Relaxed surfaces of V4Si2C (Pbam)

Miller indices refer to the conventional cell with roughly a = 6.5 Å, b = 9.0 Å, c = 2.9 Å. A slab's termination, or an adsorbate's site, needn't be the most stable one. Unless it was free, the lattice is the bulk crystal's, which may come from another functional.

A (010) slab (4 C, 8 Si and 16 V atoms), relaxed in r2SCAN with the first 14 atoms held:
28
Lattice="2.9412 0 0 0 6.483 0 0 0 32.0036" pbc="T T F"
V 0 4.413 11.763
C 1.471 3.241 12.478
V 0 2.07 13.193
Si 0 6.066 13.68
V 1.471 4.152 14.272
V 1.471 0.91 15.167
Si 0 2.824 15.758
V 0 5.312 16.245
C 1.471 0 16.961
V 0 1.171 17.676
Si 0 3.658 18.163
V 1.471 5.573 18.754
V 1.471 2.331 19.65
Si 0 0.417 20.241
V 0 5.346 7.513
C 1.471 0.121 7.861
V 0 1.163 8.711
Si 0 3.636 9.193
V 1.471 5.634 9.778
V 1.471 2.316 10.712
Si 0 0.417 11.287
V 0 4.428 20.702
C 1.471 3.262 21.436
V 0 2.046 22.18
Si 0 6.057 22.628
V 1.471 4.145 23.193
V 1.471 1.044 23.969
Si 0 2.839 24.644

A (110) slab (4 C, 8 Si and 16 V atoms), relaxed in r2SCAN with the first 12 atoms held:
28
Lattice="2.9412 0 0 0 11.0637 0 0 0 24.5952" pbc="T T F"
C 1.471 3.799 10.273
C 1.471 9.331 10.273
V 1.471 1.812 10.587
V 0 10.596 10.803
V 0 3.905 11.641
Si 0 6.428 11.858
V 1.471 8.411 12.062
Si 0 1.385 12.533
Si 0 10.012 13.266
V 1.471 2.986 13.738
Si 0 4.968 13.942
V 0 7.491 14.159
Si 0 8.464 7.347
Si 0 6.158 8.032
V 1.471 10.142 8.469
Si 0 1.105 8.682
V 0 3.708 8.947
V 0 8.018 9.777
V 1.471 5.8 10.026
V 0 0.815 15.016
V 1.471 9.567 15.193
C 1.471 2.107 15.514
C 1.471 7.602 15.537
V 1.471 5.621 15.83
V 0 3.376 16.048
V 0 7.628 16.846
Si 0 10.217 17.1
V 1.471 1.134 17.185

A (130) slab (8 C, 16 Si and 32 V atoms), relaxed in r2SCAN:
56
Lattice="2.9412 0 0 0 21.4158 0 0 0 25.1976" pbc="T T F"
V 1.471 19.062 7.327
V 0 17.041 7.404
V 1.471 1.174 7.986
Si 0 3.13 8.089
C 1.471 6.938 8.344
Si 0 14.598 8.424
V 0 8.238 8.511
C 1.471 17.618 8.603
Si 0 20.679 8.581
V 0 5.636 8.714
Si 0 10.694 8.905
V 1.471 12.762 9.237
V 0 18.412 9.716
V 1.471 16.077 9.814
V 0 1.368 10.042
V 1.471 3.728 10.005
V 1.471 7.022 10.511
Si 0 9.022 10.822
V 0 14.202 11.044
Si 0 20.474 11.146
C 1.471 2.15 11.229
C 1.471 12.829 11.208
Si 0 5.208 11.333
V 0 11.456 11.385
Si 0 16.665 11.711
V 1.471 18.654 11.991
V 0 2.911 12.377
V 1.471 0.566 12.468
V 1.471 9.59 12.73
V 0 7.245 12.821
V 1.471 12.918 13.206
Si 0 14.907 13.486
V 0 20.116 13.813
Si 0 4.948 13.865
C 1.471 8.007 13.969
C 1.471 18.743 13.99
Si 0 11.099 14.051
V 0 17.37 14.153
Si 0 1.135 14.376
V 1.471 3.134 14.686
V 1.471 6.429 15.193
V 0 8.788 15.156
V 1.471 15.495 15.384
V 0 13.16 15.482
V 1.471 18.81 15.96
Si 0 20.879 16.292
V 0 4.52 16.484
Si 0 10.893 16.616
C 1.471 13.954 16.595
V 0 1.919 16.687
Si 0 16.974 16.774
C 1.471 3.219 16.853
Si 0 7.026 17.108
V 1.471 8.982 17.212
V 0 14.532 17.794
V 1.471 12.511 17.87

A (111) slab (8 C, 16 Si and 32 V atoms), relaxed in r2SCAN:
56
Lattice="7.119 0 0 1.2152 9.3568 0 0 0 24.3077" pbc="T T F"
V 1.672 1.933 7.59
V 3.998 3.023 7.556
Si 6.368 2.234 7.928
V 8.19 9.158 7.878
Si 2.512 7.155 8.04
C 2.277 3.639 8.225
V 7.35 6.473 8.243
C 6.481 8.216 8.173
Si 5.525 4.831 8.417
V 4.508 0.703 8.531
Si 3.372 9.275 8.801
V 4.884 7.289 8.892
V 3.176 5.105 9.132
V 0.631 3.933 9.295
V 2.78 2.32 9.841
V 0.266 1.126 9.959
V 6.959 8.382 10.255
Si 1.383 6.335 10.382
V 6.139 5.627 10.701
Si 5.041 1.573 10.765
C 1.092 2.765 10.865
C 5.28 7.431 10.854
Si 4.326 3.964 11.017
V 4.457 9.258 11.044
Si 2.098 8.54 11.408
V 3.623 6.501 11.513
V 1.964 4.369 11.726
V 6.564 3.193 11.912
V 1.599 1.563 12.396
V 6.198 0.388 12.581
V 5.754 7.612 12.795
Si 7.28 5.574 12.9
Si 3.837 0.793 13.291
V 4.92 4.856 13.263
C 7.07 1.991 13.443
Si 3.121 3.183 13.543
C 4.098 6.682 13.454
V 3.238 8.486 13.607
Si 7.994 7.779 13.926
V 2.419 5.731 14.052
V 0.777 3.631 14.349
V 5.382 2.437 14.466
V 0.412 0.824 15.012
V 6.202 9.008 15.176
V 4.494 6.824 15.416
Si 6.005 4.838 15.506
V 3.654 4.054 15.777
Si 3.852 9.283 15.89
C 5.885 1.117 16.083
C 2.896 5.898 16.134
V 2.028 7.641 16.064
Si 6.865 6.958 16.267
Si 1.794 2.522 16.38
V 1.188 4.955 16.43
V 6.49 2.824 16.718
V 4.164 1.733 16.752

A (120) slab (6 C, 12 Si and 24 V atoms), relaxed in r2SCAN with the first 16 atoms held:
42
Lattice="2.9412 0 0 0 15.7636 0 0 0 25.1098" pbc="T T F"
V 0 11.221 10.456
V 0 4.079 10.967
C 1.471 5.449 11.045
V 0 6.819 11.123
V 0 15.441 11.634
V 1.471 2.002 11.931
Si 0 9.142 12.137
Si 0 12.99 12.271
V 1.471 11.053 12.739
C 1.471 0.234 12.888
V 1.471 5.178 13.038
Si 0 3.24 13.506
Si 0 7.089 13.64
V 1.471 14.228 13.846
V 0 0.79 14.143
V 0 9.412 14.654
C 1.471 0.117 7.16
V 0 14.508 7.392
V 0 1.356 7.542
V 0 10.176 7.973
V 1.471 12.465 8.309
Si 0 3.738 8.384
Si 0 7.666 8.604
V 1.471 5.717 9.083
C 1.471 10.661 9.183
V 1.471 15.615 9.311
Si 0 13.689 9.854
Si 0 1.776 9.96
V 1.471 8.919 10.18
C 1.471 10.777 14.728
V 0 12.161 14.795
V 0 5.022 15.282
V 1.471 7.339 15.588
Si 0 14.43 15.903
Si 0 2.599 15.995
V 1.471 0.618 16.201
C 1.471 5.615 16.515
V 1.471 10.506 16.688
Si 0 8.565 17.18
Si 0 12.406 17.252
V 1.471 3.974 17.524
V 0 5.977 17.792

A (101) slab (8 C, 16 Si and 32 V atoms), relaxed in r2SCAN:
56
Lattice="7.119 0 0 0 8.9653 0 0 0 25.6453" pbc="T T F"
V 1.086 0.784 7.432
V 5.925 1.72 7.915
C 6.549 8.855 7.974
Si 3.474 1.361 8.118
Si 2.521 8.05 8.374
V 0.275 7.258 8.623
V 3.995 3.706 8.818
V 4.912 8.294 8.935
V 1.531 2.592 9.136
Si 5.522 5.739 9.211
C 2.279 4.469 9.372
Si 6.315 3.332 9.642
V 3.15 6.209 9.798
V 6.979 0.691 9.941
V 0.686 5.186 10.319
V 4.453 1.818 10.397
Si 1.371 7.739 10.726
C 5.288 8.944 10.793
Si 2.095 1.168 11.063
V 6.131 7.153 11.181
V 2.779 3.727 11.303
V 3.633 8.238 11.662
V 0.281 2.674 11.799
Si 4.31 5.653 11.937
C 1.105 4.461 12.148
Si 5.05 3.257 12.329
V 1.958 6.236 12.529
V 5.77 0.684 12.614
V 6.56 5.167 13.031
V 3.253 1.754 13.116
Si 0.16 7.74 13.316
C 4.105 8.943 13.497
Si 0.9 1.17 13.708
V 4.929 7.156 13.846
V 1.577 3.755 13.984
V 2.432 8.209 14.342
V 6.198 2.67 14.464
Si 3.115 5.65 14.582
Si 3.839 3.256 14.919
C 7.041 4.461 14.852
V 0.757 6.3 15.248
V 4.524 0.704 15.327
V 5.35 5.173 15.705
V 2.061 1.727 15.847
Si 6.014 7.814 16.004
C 2.931 8.952 16.273
Si 6.807 1.256 16.434
V 3.679 7.075 16.51
V 0.298 3.812 16.71
V 1.215 8.189 16.827
V 4.935 2.776 17.023
Si 2.69 3.567 17.271
Si 1.737 5.843 17.527
C 5.78 4.372 17.672
V 6.404 6.203 17.73
V 4.124 5.267 18.214

A (121) slab (10 C, 20 Si and 40 V atoms), relaxed in r2SCAN with the first 26 atoms held:
70
Lattice="7.119 0 0 2.4303 10.4438 0 0 0 25.6712" pbc="T T F"
V 3.622 4.583 10.711
V 4.467 7.368 10.941
Si 6.284 9.05 11.025
Si 2.116 6.579 11.108
C 9.463 10.17 11.493
Si 7.261 3.318 11.879
Si 3.094 0.847 11.962
V 4.91 2.529 12.046
V 5.755 5.314 12.276
V 7.419 7.45 12.55
C 4.081 4.261 12.643
V 7.789 10.346 12.595
V 0.743 1.073 12.736
V 2.803 8.621 12.692
V 2.407 3.209 13.011
V 3.252 5.994 13.24
Si 5.068 7.676 13.324
Si 8.02 5.205 13.408
C 8.248 8.796 13.793
Si 6.046 1.944 14.178
V 3.695 1.155 14.345
Si 4.309 9.917 14.261
V 4.54 3.94 14.575
V 6.204 6.076 14.849
C 2.866 2.888 14.942
V 6.574 8.972 14.894
Si 5.428 3.658 7.417
Si 2.468 6.023 7.494
V 7.309 5.283 7.596
V 8.168 8.033 7.86
C 6.455 7.016 7.956
V 2.9 10.18 8.029
V 7.74 2.747 8.13
V 3.077 3.808 8.149
V 2.808 0.956 8.194
V 4.836 5.955 8.405
Si 7.587 10.409 8.462
Si 3.37 7.945 8.734
V 5.711 8.757 8.663
C 1.121 1.139 9.189
Si 4.35 2.244 9.609
Si 1.375 4.707 9.654
V 6.17 3.929 9.777
V 6.95 6.702 9.989
V 8.623 8.821 10.191
V 6.559 1.237 10.267
C 5.282 5.638 10.345
V 1.983 2.421 10.435
V 4.011 9.989 10.378
V 8.749 7.282 15.015
V 9.093 10.14 15.088
V 1.192 1.818 15.302
V 2.006 4.591 15.513
Si 6.764 3.843 15.695
Si 3.839 6.279 15.687
C 7.073 7.384 16.074
Si 4.772 0.574 16.522
V 4.857 10.239 16.613
Si 3.038 8.543 16.815
V 3.276 2.529 16.885
V 5.417 7.552 17.142
V 7.532 5.807 17.245
V 7.741 8.812 17.214
V 5.011 4.739 17.291
V 7.075 0.448 17.419
C 1.665 1.481 17.352
Si 5.639 2.461 17.74
V 0.809 3.193 17.725
Si 2.663 4.737 17.914
C 5.93 6.109 18.209

A (001) slab (8 C, 16 Si and 32 V atoms), relaxed in r2SCAN with the first 28 atoms held:
56
Lattice="6.483 0 0 0 8.9653 0 0 0 24.8542" pbc="T T F"
V 1.171 0.715 10.221
Si 3.658 1.202 10.221
Si 0.417 3.28 10.221
V 4.413 3.767 10.221
V 2.07 5.198 10.221
Si 6.066 5.685 10.221
Si 2.824 7.763 10.221
V 5.312 8.25 10.221
C 0 0 11.692
V 5.573 1.794 11.692
V 2.331 2.689 11.692
C 3.241 4.483 11.692
V 4.152 6.276 11.692
V 0.91 7.172 11.692
V 1.171 0.715 13.162
Si 3.658 1.202 13.162
Si 0.417 3.28 13.162
V 4.413 3.767 13.162
V 2.07 5.198 13.162
Si 6.066 5.685 13.162
Si 2.824 7.763 13.162
V 5.312 8.25 13.162
C 0 0 14.633
V 5.573 1.794 14.633
V 2.331 2.689 14.633
C 3.241 4.483 14.633
V 4.152 6.276 14.633
V 0.91 7.172 14.633
Si 3.676 1.126 7.297
Si 0.435 3.356 7.297
Si 6.048 5.609 7.297
Si 2.807 7.839 7.297
V 1.209 0.819 7.44
V 4.451 3.663 7.44
V 2.032 5.302 7.44
V 5.274 8.146 7.44
C 0 0 8.739
V 5.542 1.844 8.679
V 2.301 2.638 8.679
C 3.241 4.483 8.739
V 4.182 6.327 8.679
V 0.941 7.121 8.679
V 1.157 0.766 16.123
V 4.398 3.717 16.123
V 2.085 5.249 16.123
V 5.326 8.199 16.123
Si 3.664 1.164 16.152
Si 0.422 3.319 16.152
Si 6.061 5.647 16.152
Si 2.819 7.801 16.152
V 5.636 1.699 17.47
V 2.394 2.783 17.47
V 4.089 6.182 17.47
V 0.847 7.266 17.47
C 0 0 17.571
C 3.241 4.483 17.571

A (011) slab (8 C, 16 Si and 32 V atoms), relaxed in r2SCAN:
56
Lattice="6.483 0 0 0 9.4354 0 0 0 25.4595" pbc="T T F"
V 0.874 6.464 7.393
Si 0.395 2.314 7.616
V 4.396 2.55 7.776
C 0.004 8.054 7.867
Si 5.995 4.558 8.075
V 2.016 4.124 8.214
V 5.67 0.339 8.383
V 2.31 1.27 8.665
Si 2.842 6.469 8.733
V 5.329 6.922 9.032
C 3.222 2.919 9.26
V 1.164 8.289 9.467
Si 3.667 8.787 9.505
V 4.175 4.616 9.741
V 0.903 5.438 10.02
Si 0.437 1.294 10.285
V 4.405 1.741 10.409
C 6.477 7.155 10.647
V 2.08 3.111 10.868
Si 6.076 3.567 11.018
V 5.55 8.858 11.172
V 2.363 0.25 11.459
Si 2.835 5.547 11.643
V 5.322 5.998 11.824
C 3.251 1.965 12.041
V 1.173 7.36 12.254
Si 3.669 7.823 12.415
V 4.166 3.679 12.588
V 0.924 4.515 12.871
Si 0.428 0.37 13.044
V 4.415 0.834 13.205
C 0.01 6.229 13.418
V 2.081 2.196 13.636
Si 6.076 2.647 13.816
V 5.604 7.944 14.001
V 2.308 8.771 14.288
Si 2.834 4.627 14.441
V 5.321 5.083 14.592
C 3.235 1.038 14.812
V 1.163 6.453 15.051
Si 3.679 6.9 15.175
V 4.144 2.756 15.44
V 0.933 3.578 15.719
Si 0.426 8.843 15.954
V 4.405 9.34 15.992
C 6.463 5.275 16.2
V 2.087 1.271 16.427
Si 6.083 1.724 16.727
V 5.551 6.924 16.794
V 2.428 7.855 17.076
V 5.258 4.07 17.246
Si 2.753 3.636 17.384
C 3.246 0.14 17.593
V 1.154 5.643 17.683
Si 3.637 5.88 17.844
V 4.115 1.73 18.067

A (121) slab (20 C, 40 Si and 80 V atoms), relaxed in r2SCAN:
140
Lattice="10.7228 0 0 -3.227 13.8674 0 0 0 26.0563" pbc="T T F"
C -0.385 12.249 7.456
Si 1.725 9.351 7.744
Si 3.166 2.508 7.828
Si 4.876 5.867 7.839
V 5.188 1.045 7.974
V 3.637 7.891 7.974
Si 3.206 12.827 7.97
V 6.485 7.721 8.24
V 8.084 0.803 8.258
C 6.695 2.242 8.338
C 5.103 9.142 8.339
V 2.791 0.004 8.44
V 8.953 6.433 8.433
V 1.156 11.642 8.363
V 2.835 4.837 8.539
V 1.217 6.95 8.526
V -1.677 11.417 8.517
V 7.312 13.394 8.451
V -0.053 4.44 8.595
V 5.287 3.571 8.79
V 3.724 10.486 8.784
Si 10.247 1.938 8.852
Si 8.639 8.861 8.851
V 8.209 3.356 9.07
Si 6.892 5.453 9.138
V 6.578 10.273 9.075
Si 5.276 12.385 9.148
C -0.246 6.12 9.587
C -1.872 13.064 9.6
Si 1.584 3.208 9.951
Si -0.071 10.154 9.954
Si 1.65 13.556 9.975
Si 3.295 6.677 10.06
V 2.005 8.766 10.15
V 3.626 1.812 10.176
V 6.497 1.674 10.375
V 4.894 8.619 10.383
V 8.923 0.557 10.583
V 7.319 7.486 10.577
V 1.073 0.846 10.663
C 5.081 3.065 10.726
V -0.539 7.78 10.652
C 3.473 10.009 10.716
V 9.027 5.304 10.767
V 1.198 5.547 10.821
V 7.399 12.242 10.771
V -0.394 12.49 10.811
V 3.674 4.446 11.08
V 2.052 11.376 11.105
V 6.567 4.263 11.336
V 4.96 11.197 11.347
Si 8.629 2.888 11.446
Si 7.025 9.822 11.442
Si 5.285 6.374 11.534
Si 3.651 13.307 11.535
C 10.425 0.039 11.881
C 8.817 6.971 11.881
Si 3.247 0.601 12.277
Si -0.093 4.095 12.332
Si 1.634 7.546 12.269
Si -1.704 11.038 12.322
V 1.972 2.741 12.395
V 0.346 9.672 12.389
V 3.258 9.476 12.64
V 4.865 2.534 12.656
V 7.323 1.413 12.93
V 5.717 8.345 12.929
V 10.208 1.694 12.993
C 3.462 3.925 13.028
V 8.609 8.631 12.985
C 1.849 10.858 13.028
V 7.439 6.155 13.063
V -0.398 6.437 13.126
V 5.811 13.086 13.071
V -2.02 13.372 13.127
V 2.059 5.315 13.401
V 0.439 12.241 13.416
Si 7.017 3.754 13.724
V 4.952 5.108 13.661
Si 5.401 10.679 13.734
V 3.351 12.045 13.667
Si 5.29 0.303 13.787
Si 3.677 7.249 13.779
C 8.83 0.878 14.175
C 7.222 7.811 14.176
Si 1.639 1.475 14.522
Si 0.046 8.41 14.522
Si 9.018 4.962 14.61
Si 7.395 11.895 14.614
V 0.358 3.587 14.72
V -1.263 10.519 14.709
V 3.25 3.404 14.977
V 1.645 10.34 14.951
V 5.726 2.302 15.235
V 4.091 9.227 15.245
V 8.62 2.546 15.289
C 1.843 4.784 15.33
V 7.021 9.475 15.286
C 0.224 11.708 15.34
V 7.463 0.07 15.404
V 5.852 7.003 15.393
V 10.328 0.363 15.479
V 8.724 7.292 15.474
V 0.427 6.175 15.682
V -1.197 13.097 15.673
V 3.298 6.037 15.881
V 1.692 12.951 15.907
Si 3.629 1.172 15.997
Si 5.34 4.642 16.106
Si 2.047 8.161 16.082
Si 3.768 11.563 16.103
C 7.17 1.73 16.47
C 5.569 8.653 16.456
Si 0.032 2.397 16.918
Si -1.579 9.331 16.908
V 9.438 4.494 16.986
V 7.842 11.444 16.981
Si 7.4 5.912 17.204
Si 5.781 12.856 17.206
V 1.637 4.278 17.266
V -0.027 11.231 17.273
V 5.707 0.9 17.531
V 4.089 3.013 17.518
V 6.977 3.41 17.461
V 5.374 10.3 17.539
V 8.694 1.416 17.623
V 4.133 7.845 17.617
V 7.107 8.323 17.605
C 0.229 5.608 17.719
V 2.541 10.075 17.693
C -1.406 12.574 17.717
V 0.439 0.129 17.816
V -1.16 7.047 17.798
V 1.737 6.804 18.082
Si 0.491 8.89 18.087
V 0.06 13.826 18.082
Si 2.048 1.983 18.217
Si 3.758 5.342 18.229
Si 1.972 12.366 18.312
C 4.083 9.467 18.6
